Relaxed crystal structures

IrB (P-6m2), relaxed in PBEsol:
{"group": "P-6m2", "cell": {"a": 3.019, "c": 2.695}, "sites": [["Ir", "1a", 0, 0, 0], ["B", "1d", "1/3", "2/3", 0.5]]}

LiPt (P-6m2), relaxed in r2SCAN:
{"group": "P-6m2", "cell": {"a": 2.74, "c": 4.181}, "sites": [["Li", "1a", 0, 0, 0], ["Pt", "1d", "1/3", "2/3", 0.5]]}

ReIr (P-6m2), relaxed in r2SCAN:
{"group": "P-6m2", "cell": {"a": 2.751, "c": 4.374}, "sites": [["Re", "1a", 0, 0, 0], ["Ir", "1d", "1/3", "2/3", 0.5]]}

ReOs (P-6m2), relaxed in r2SCAN:
{"group": "P-6m2", "cell": {"a": 2.753, "c": 4.365}, "sites": [["Re", "1a", 0, 0, 0], ["Os", "1d", "1/3", "2/3", 0.5]]}

TcIr (P-6m2), relaxed in r2SCAN:
{"group": "P-6m2", "cell": {"a": 2.734, "c": 4.354}, "sites": [["Tc", "1a", 0, 0, 0], ["Ir", "1d", "1/3", "2/3", 0.5]]}
